Relaxed structures: In0.1875Al0.3125Ga0.5As/In0.1875Al0.25Ga0.5625As on GaAs(110)

Each layer is strained to the substrate's lattice, and an alloy is one quasirandom cell.

Bulk In0.1875Al0.3125Ga0.5As, strained in its (110) plane (5 Al, 16 As, 8 Ga and 3 In atoms), relaxed in r2SCAN+rVV10:
32
Lattice="7.9917 0 0 0 11.302 0 0 0 8.1861" pbc="T T T"
In 0.023 0.041 1.038
Al 3.971 0.021 1.036
As 2.079 4.125 1.031
As 5.903 4.144 1.021
Ga 3.978 5.621 1.038
In 0.008 5.651 1.047
As 2.09 9.786 1.017
As 5.899 9.878 1.127
As 3.984 1.401 3.078
Ga 2.033 2.838 3.099
Al 5.96 2.839 3.097
As 3.994 7.025 3.081
Al 2.029 8.478 3.098
Al 5.958 8.481 3.107
As 0.01 1.513 3.169
As 7.989 7.139 3.177
As 5.99 9.993 5.015
Al 0.024 0.042 5.104
Ga 3.979 0.038 5.103
As 2.013 4.229 5.103
As 5.981 4.249 5.114
Ga 0.015 5.635 5.105
Ga 3.984 5.637 5.105
As 2.014 9.901 5.112
As -0.001 1.487 7.07
Ga 2.031 2.834 7.128
Ga 5.959 2.839 7.128
As 0.091 7.055 7.068
Ga 2.037 8.478 7.123
In 5.962 8.502 7.128
As 3.995 1.379 7.152
As 3.911 6.947 7.157

Bulk In0.1875Al0.25Ga0.5625As, strained in its (110) plane (4 Al, 16 As, 9 Ga and 3 In atoms), relaxed in r2SCAN+rVV10:
32
Lattice="7.9917 0 0 0 11.302 0 0 0 8.1852" pbc="T T T"
As 5.901 4.228 0.923
In 0.008 0 1.002
As 2.089 4.14 1.029
In 0.023 5.691 1.009
Ga 3.972 5.676 1.011
As 2.078 9.773 1.015
As 5.904 9.793 1.025
Ga 3.977 11.271 1.007
As 3.912 1.295 3.075
Ga 2.041 2.833 3.105
In 5.963 2.85 3.102
As 3.994 7.032 3.08
Ga 2.031 8.482 3.105
Ga 5.958 8.486 3.104
As 0.096 1.406 3.166
As 0 7.136 3.161
As 2.016 4.25 5.119
Ga 0.025 5.692 5.128
Ga 3.98 5.687 5.128
As 2.008 9.879 5.129
As 5.983 9.901 5.117
Al 0.014 11.293 5.13
Ga 3.982 11.283 5.126
As 5.988 4.338 5.214
As 3.993 1.374 7.148
As 7.988 1.493 7.057
Al 2.03 2.83 7.136
Al 5.956 2.834 7.128
As 0.009 7.163 7.067
Ga 2.033 8.484 7.131
Al 5.959 8.489 7.132
As 3.984 7.053 7.152

A superlattice of the two layers (18 Al, 64 As, 34 Ga and 12 In atoms), relaxed in r2SCAN:
128
Lattice="7.9917 0 0 0 11.302 0 0 0 32.7425" pbc="T T T"
Al 3.995 0.004 1.013
In 7.986 0.022 1.019
As 2.082 4.163 1.002
Ga 3.994 5.653 1.03
In 7.984 5.677 1.032
As 2.087 9.811 1.045
As 5.896 9.796 0.989
As 5.9 4.147 1.058
As 3.994 1.397 3.052
As 0.007 1.51 3.143
Ga 2.036 2.843 3.061
Al 5.962 2.841 3.114
As 3.994 7.037 3.079
Al 2.028 8.483 3.103
Al 5.96 8.487 3.051
As 7.989 7.145 3.173
As 5.99 9.998 4.966
Al 0.025 0.047 5.084
Ga 3.978 0.042 5.083
As 2.014 4.22 5.081
As 5.981 4.252 5.117
Ga 0.018 5.633 5.094
Ga 3.982 5.637 5.094
As 2.012 9.907 5.109
As 3.996 1.375 7.139
As 7.989 1.483 7.055
Ga 2.031 2.83 7.114
Ga 5.958 2.837 7.12
As 3.913 6.951 7.142
As 0.093 7.057 7.053
Ga 2.039 8.479 7.113
In 5.964 8.509 7.091
In 0.023 0.036 9.209
Al 3.973 0.017 9.209
As 2.078 4.126 9.203
As 5.903 4.147 9.188
Ga 3.977 5.623 9.21
In 0.007 5.656 9.219
As 2.091 9.785 9.191
As 5.899 9.871 9.293
As 3.985 1.397 11.25
Al 5.958 2.834 11.25
As 0.006 1.51 11.339
Ga 2.032 2.835 11.273
As 3.991 7.028 11.252
As 7.989 7.14 11.35
Al 2.028 8.48 11.27
Al 5.957 8.482 11.284
As 5.989 9.984 13.206
Al 0.019 0.044 13.278
Ga 3.981 0.035 13.281
As 2.013 4.221 13.285
As 5.978 4.244 13.254
Ga 0.013 5.629 13.272
Ga 3.982 5.633 13.27
As 2.01 9.911 13.275
As 7.986 1.483 15.249
As 0.096 7.06 15.228
As 3.993 1.369 15.337
Ga 2.03 2.826 15.32
Ga 5.952 2.835 15.261
As 3.902 6.954 15.316
Ga 2.037 8.479 15.273
In 5.961 8.499 15.336
As 5.902 4.226 17.257
In 0.033 0.021 17.393
As 2.083 4.103 17.425
Ga 3.952 5.643 17.389
In 0.036 5.668 17.397
As 2.077 9.751 17.364
Ga 3.95 11.288 17.401
As 5.903 9.875 17.534
As 3.902 1.301 19.472
Ga 2.038 2.831 19.515
In 5.962 2.847 19.45
As 3.993 7.022 19.455
As 7.986 7.132 19.54
Ga 2.03 8.475 19.474
Ga 5.953 8.484 19.533
As 0.1 1.409 19.565
As 2.014 4.26 21.515
Ga 0.02 5.693 21.513
Ga 3.982 5.688 21.511
As 2.008 9.873 21.506
As 5.982 9.898 21.537
Al 0.013 11.288 21.521
Ga 3.98 11.28 21.518
As 5.986 4.329 21.58
As 7.989 1.494 23.442
As 3.992 1.377 23.535
Al 2.03 2.832 23.522
Al 5.956 2.835 23.508
As 3.987 7.051 23.539
As 0.007 7.16 23.455
Ga 2.033 8.482 23.515
Al 5.959 8.486 23.538
As 5.903 4.219 25.501
In 0.009 0.006 25.573
As 2.091 4.139 25.598
In 0.023 5.687 25.581
Ga 3.977 5.671 25.581
As 2.078 9.774 25.585
As 5.906 9.798 25.602
Ga 3.977 11.273 25.578
As 3.914 1.298 27.646
As 0.101 1.406 27.74
Ga 2.044 2.835 27.673
In 5.967 2.853 27.697
As 3.998 7.03 27.651
As 0 7.135 27.733
Ga 2.033 8.48 27.676
Ga 5.96 8.486 27.671
As 2.017 4.256 29.681
Ga 0.028 5.698 29.705
Ga 3.981 5.693 29.705
As 2.011 9.87 29.709
As 5.985 9.905 29.672
Al 0.019 11.291 29.7
Ga 3.981 11.283 29.692
As 5.991 4.344 29.818
As 7.99 1.496 31.619
As 0.007 7.159 31.649
As 3.996 1.385 31.707
Al 2.03 2.835 31.687
Al 5.961 2.84 31.739
As 3.996 7.049 31.735
Ga 2.036 8.487 31.728
Al 5.964 8.492 31.674
